Relaxed structures from a DFT study of the reaction 2 C6H5S* → (C6H5S)2 at a full inhibitor layer of benzenethiol (bound by PhSH → C6H5S* + ½ H2; 5.4 per nm²) on bare Cu(111)

They can include metastable forms and reference structures, such as a clean host or a free molecule. Learned potentials proposed many of the starting structures, and made any amorphous part.

A slab (48 C, 108 Cu, 40 H and 8 S atoms), relaxed in r2SCAN+rVV10 with the first 54 atoms held:
204
Lattice="13.0813 0 0 -6.5407 11.3288 0 0 0 30" pbc="T T F"
Cu 2.907 0 6
Cu 7.267 0 6
Cu 11.628 0 6
Cu 0.727 1.259 6
Cu 5.087 1.259 6
Cu 9.448 1.259 6
Cu -1.454 2.518 6
Cu 2.907 2.518 6
Cu 7.267 2.518 6
Cu 0.727 3.776 6
Cu 5.087 3.776 6
Cu 9.448 3.776 6
Cu -1.454 5.035 6
Cu 2.907 5.035 6
Cu 7.267 5.035 6
Cu -3.634 6.294 6
Cu 0.727 6.294 6
Cu 5.087 6.294 6
Cu -1.454 7.553 6
Cu 2.907 7.553 6
Cu 7.267 7.553 6
Cu -3.634 8.811 6
Cu 0.727 8.811 6
Cu 5.087 8.811 6
Cu -5.814 10.07 6
Cu -1.453 10.07 6
Cu 2.907 10.07 6
Cu 1.454 0 8.056
Cu 5.814 0 8.056
Cu 10.174 0 8.056
Cu -0.727 1.259 8.056
Cu 3.634 1.259 8.056
Cu 7.994 1.259 8.056
Cu 1.454 2.518 8.056
Cu 5.814 2.518 8.056
Cu 10.174 2.518 8.056
Cu -0.727 3.776 8.056
Cu 3.634 3.776 8.056
Cu 7.994 3.776 8.056
Cu -2.907 5.035 8.056
Cu 1.454 5.035 8.056
Cu 5.814 5.035 8.056
Cu -0.727 6.294 8.056
Cu 3.634 6.294 8.056
Cu 7.994 6.294 8.056
Cu -2.907 7.553 8.056
Cu 1.454 7.553 8.056
Cu 5.814 7.553 8.056
Cu -5.087 8.811 8.056
Cu -0.727 8.811 8.056
Cu 3.634 8.811 8.056
Cu -2.907 10.07 8.056
Cu 1.454 10.07 8.056
Cu 5.814 10.07 8.056
Cu 2.177 1.235 10.124
Cu 10.889 1.243 10.096
Cu 6.522 1.259 10.136
Cu 0.003 2.508 10.118
Cu 4.346 2.51 10.097
Cu 8.71 2.501 10.11
Cu 2.185 3.754 10.117
Cu 6.539 3.761 10.096
Cu 10.892 3.752 10.108
Cu 0.005 5.018 10.08
Cu 4.353 5.023 10.136
Cu 8.714 5.026 10.129
Cu -2.193 6.279 10.088
Cu 2.168 6.266 10.111
Cu 6.514 6.275 10.1
Cu -0.014 7.542 10.144
Cu 4.339 7.543 10.085
Cu 8.726 7.534 10.104
Cu -2.196 8.786 10.095
Cu 2.175 8.792 10.106
Cu 6.535 8.811 10.09
Cu -4.366 10.066 10.1
Cu -0.001 10.052 10.076
Cu 4.353 10.054 10.126
Cu -2.196 11.32 10.114
Cu 2.162 11.308 10.106
Cu 6.524 11.312 10.099
Cu 7.186 0.017 12.131
Cu 0.716 1.24 12.12
Cu 9.379 1.217 12.121
Cu 5.1 3.767 12.125
Cu 9.537 3.753 12.146
Cu -1.444 5.027 12.077
Cu 7.197 5.106 12.137
Cu 0.683 6.289 12.146
Cu 2.842 7.501 12.125
Cu 7.273 7.542 12.07
Cu -3.664 8.828 12.134
Cu 5.138 8.805 12.13
Cu -1.463 10.037 12.068
Cu 2.959 10.019 12.147
Cu 7.248 10.019 12.144
Cu 5.069 1.219 12.17
Cu -1.396 2.55 12.15
Cu 2.862 2.463 12.182
Cu 7.244 2.488 12.176
Cu 0.72 3.747 12.163
Cu 2.956 4.98 12.177
Cu 5.076 6.292 12.181
Cu 9.439 6.255 12.201
Cu -1.429 7.527 12.169
Cu 0.696 8.773 12.166
Cu -3.602 11.279 12.218
Cu 5.104 11.286 12.159
S 10.885 1.251 13.825
S 8.001 3.857 13.807
S 1.429 10.072 13.847
S 1.469 4.927 13.925
S -2.786 7.46 13.942
S 4.269 7.553 13.893
S 4.292 2.265 13.986
S -5.037 10.874 14.026
H 7.092 8.096 14.564
H -1.391 10.821 14.613
H 0.51 2.256 14.686
H -1.53 4.882 14.726
H 5.234 4.933 14.779
H 0.453 7.563 14.938
H 5.15 10.164 15.204
H 7.154 1.542 15.294
C 10.971 0.833 15.543
C 4.342 1.292 15.48
C 7.85 3.56 15.547
C 1.357 4.067 15.48
C -2.356 6.721 15.502
C 4.392 6.783 15.487
C 7.404 8.563 15.493
C 1.287 9.464 15.507
C -5.13 9.846 15.482
C -1.688 11.324 15.529
C 0.822 2.785 15.578
C -1.775 5.46 15.615
C 4.927 5.508 15.646
C 0.76 8.2 15.76
C 4.881 10.907 15.946
C 7.41 2.32 16.004
H 8.541 5.525 16.075
H 10.24 2.755 16.157
C 8.201 4.567 16.444
H 2.109 11.261 16.353
C 10.594 1.788 16.484
H 2.196 5.731 16.543
H -3.114 8.432 16.544
H 3.559 8.503 16.466
H 3.527 2.917 16.612
C 1.766 4.744 16.629
C -2.677 7.45 16.647
C 3.988 7.521 16.599
C 1.692 10.285 16.559
H 2.244 0.089 16.67
C 3.946 1.923 16.658
H 6.806 6.907 16.704
C 7.238 7.897 16.7
C -4.729 10.43 16.683
C 0.681 2.199 16.828
H -1.136 9.689 16.789
C -1.539 10.692 16.756
H 0.259 1.206 16.9
C -1.53 4.939 16.879
C 5.076 4.988 16.924
H -1.071 3.966 16.969
H 5.498 4.002 17.046
C 0.628 7.774 17.074
H 0.212 6.797 17.269
C 4.974 10.628 17.303
C 7.319 2.098 17.371
H 5.335 9.658 17.615
H 6.974 1.137 17.725
C 10.691 1.495 17.837
C 8.108 4.329 17.807
C 4.645 0.007 17.936
C 4.105 1.285 17.882
C 1.606 4.152 17.875
C -2.443 6.91 17.903
C 4.152 6.993 17.873
C 7.613 8.491 17.901
C -4.901 9.758 17.886
C 1.554 9.845 17.868
C 1.058 2.88 17.98
C -1.871 5.65 18.024
C 4.704 5.729 18.041
C 1.016 8.591 18.13
C 11.158 0.253 18.25
C 7.664 3.097 18.275
H 8.375 5.12 18.498
H 10.408 2.25 18.56
H 3.844 7.582 18.731
H 1.871 10.493 18.677
H 3.803 1.8 18.787
H 1.919 4.697 18.759
H -2.708 7.487 18.782
H 7.463 7.96 18.835
H -4.589 10.238 18.807
H 0.926 2.413 18.95
H -1.758 10.832 18.887
H -1.677 5.221 19.001
H 4.843 5.314 19.033
H 0.899 8.245 19.151
H 11.244 0.024 19.307
H 7.587 2.913 19.34

A slab (36 C, 108 Cu, 30 H and 6 S atoms), relaxed in r2SCAN+rVV10 with the first 54 atoms held:
180
Lattice="13.0813 0 0 -6.5407 11.3288 0 0 0 30" pbc="T T F"
Cu 2.907 0 6
Cu 7.267 0 6
Cu 11.628 0 6
Cu 0.727 1.259 6
Cu 5.087 1.259 6
Cu 9.448 1.259 6
Cu -1.454 2.518 6
Cu 2.907 2.518 6
Cu 7.267 2.518 6
Cu 0.727 3.776 6
Cu 5.087 3.776 6
Cu 9.448 3.776 6
Cu -1.454 5.035 6
Cu 2.907 5.035 6
Cu 7.267 5.035 6
Cu -3.634 6.294 6
Cu 0.727 6.294 6
Cu 5.087 6.294 6
Cu -1.454 7.553 6
Cu 2.907 7.553 6
Cu 7.267 7.553 6
Cu -3.634 8.811 6
Cu 0.727 8.811 6
Cu 5.087 8.811 6
Cu -5.814 10.07 6
Cu -1.453 10.07 6
Cu 2.907 10.07 6
Cu 1.454 0 8.056
Cu 5.814 0 8.056
Cu 10.174 0 8.056
Cu -0.727 1.259 8.056
Cu 3.634 1.259 8.056
Cu 7.994 1.259 8.056
Cu 1.454 2.518 8.056
Cu 5.814 2.518 8.056
Cu 10.174 2.518 8.056
Cu -0.727 3.776 8.056
Cu 3.634 3.776 8.056
Cu 7.994 3.776 8.056
Cu -2.907 5.035 8.056
Cu 1.454 5.035 8.056
Cu 5.814 5.035 8.056
Cu -0.727 6.294 8.056
Cu 3.634 6.294 8.056
Cu 7.994 6.294 8.056
Cu -2.907 7.553 8.056
Cu 1.454 7.553 8.056
Cu 5.814 7.553 8.056
Cu -5.087 8.811 8.056
Cu -0.727 8.811 8.056
Cu 3.634 8.811 8.056
Cu -2.907 10.07 8.056
Cu 1.454 10.07 8.056
Cu 5.814 10.07 8.056
Cu 4.349 0 10.104
Cu 2.162 1.241 10.115
Cu 10.877 1.24 10.094
Cu 6.532 1.263 10.12
Cu -0.007 2.505 10.106
Cu 4.344 2.512 10.094
Cu 8.715 2.507 10.11
Cu 6.533 3.746 10.101
Cu 2.172 3.761 10.14
Cu 10.878 3.772 10.099
Cu 0.007 5.029 10.093
Cu 4.359 5.014 10.143
Cu 8.74 5.033 10.119
Cu -2.181 6.297 10.104
Cu 2.179 6.271 10.102
Cu 6.522 6.276 10.072
Cu -0.023 7.528 10.134
Cu 4.345 7.533 10.103
Cu 8.719 7.541 10.096
Cu -2.197 8.796 10.1
Cu 2.179 8.783 10.099
Cu 6.526 8.806 10.117
Cu 4.362 10.029 10.119
Cu -4.375 10.066 10.093
Cu -0.002 10.055 10.063
Cu 2.177 11.322 10.095
Cu 6.535 11.317 10.088
Cu 0.638 1.278 12.149
Cu 2.878 2.462 12.148
Cu 11.584 2.49 12.096
Cu -1.469 5.014 12.08
Cu 7.27 5.043 12.063
Cu 7.267 7.52 12.082
Cu 2.864 7.554 12.15
Cu -3.673 8.838 12.112
Cu 0.727 8.825 12.111
Cu 2.884 10.049 12.126
Cu -1.415 10.062 12.086
Cu -3.563 11.29 12.139
Cu 0.715 11.288 12.093
Cu 5.05 11.305 12.101
Cu 9.444 1.21 12.174
Cu 5.1 1.251 12.161
Cu 7.274 2.48 12.176
Cu 0.636 3.706 12.161
Cu 5.152 3.77 12.183
Cu 9.47 3.777 12.197
Cu 2.957 5.02 12.165
Cu 0.695 6.341 12.164
Cu 5.11 6.272 12.156
Cu 9.436 6.268 12.196
Cu -1.421 7.566 12.206
Cu 5.092 8.81 12.22
Cu 7.215 10.011 12.155
S 1.399 5.052 13.834
S -5.086 11.264 13.824
S -2.878 7.51 13.944
S 4.327 2.599 13.987
S 4.52 7.435 14.002
S 8.436 2.981 14.057
H 7.193 6.178 14.394
H 7.519 0.264 14.526
H -2.207 10.987 14.46
C 9.28 1.506 14.602
H -1.912 4.832 14.647
C 8.581 0.299 14.756
H 11.171 2.501 14.872
C 10.627 1.57 14.989
H 0.599 7.558 15.039
H 6.98 8.895 15.108
C 4.932 0.147 15.223
C 5.096 1.534 15.205
C 6.637 6.145 15.33
C 2.687 10.504 15.266
C 5.347 6.673 15.396
H 2.14 9.572 15.365
C 11.251 0.452 15.527
C 1.363 5.607 15.518
C -2.581 6.69 15.497
C -5.111 10.753 15.521
C -2.114 5.379 15.565
C 4.018 10.58 15.66
H 12.285 0.519 15.837
C 0.923 6.892 15.834
C 7.384 9.541 15.879
H 4.518 9.708 16.063
H 2.411 1.214 16.197
C 5.84 2.157 16.21
H 5.964 3.232 16.196
H -1.163 9.644 16.229
C -1.025 10.72 16.233
H 2.117 3.736 16.252
H 8.22 5.175 16.393
C 1.954 0.277 16.494
C 1.765 4.725 16.521
C 7.218 5.582 16.459
C 4.643 6.633 16.602
H -3.222 8.418 16.603
H 3.641 7.04 16.654
C -2.846 7.405 16.666
C -1.916 4.786 16.805
H -1.545 3.769 16.859
C 6.262 0.009 17.23
C 6.42 1.391 17.214
C 0.891 7.291 17.164
C 7.312 9.187 17.22
H 0.545 8.287 17.413
H 6.858 8.243 17.496
C 6.515 5.533 17.66
C 5.227 6.057 17.724
C 1.72 5.135 17.846
C -4.655 11.236 17.83
C -2.651 6.799 17.899
H 7.008 1.883 17.981
C -2.187 5.49 17.974
H 0.184 10.747 18.013
C 1.287 6.416 18.172
C -5.249 10.032 18.197
H 6.971 5.09 18.537
H 2.301 0.565 18.586
H 2.033 4.45 18.626
H 4.666 6.023 18.65
H -2.868 7.357 18.804
H -2.028 5.021 18.937
H 1.251 6.732 19.208
H -5.307 9.751 19.241

A molecule (12 C, 10 H and 2 S atoms), relaxed in r2SCAN+rVV10:
24
pbc="F F F"
S 0.55 -2.096 -1.065
C 1.562 -1.402 0.223
C 2.934 -1.62 0.096
C 3.805 -1.084 1.033
C 3.317 -0.336 2.099
C 1.949 -0.127 2.22
C 1.067 -0.653 1.285
H 3.316 -2.21 -0.73
H 4.869 -1.258 0.932
H 3.999 0.079 2.831
H 1.559 0.454 3.047
H 0.001 -0.49 1.381
S -1.36 -1.947 -0.43
C -1.905 -0.308 -0.857
C -3.27 -0.066 -0.701
C -3.781 1.195 -0.973
C -2.941 2.215 -1.404
C -1.583 1.965 -1.559
C -1.058 0.709 -1.285
H -3.928 -0.863 -0.372
H -4.842 1.376 -0.853
H -3.342 3.198 -1.617
H -0.92 2.754 -1.894
H 0 0.516 -1.408
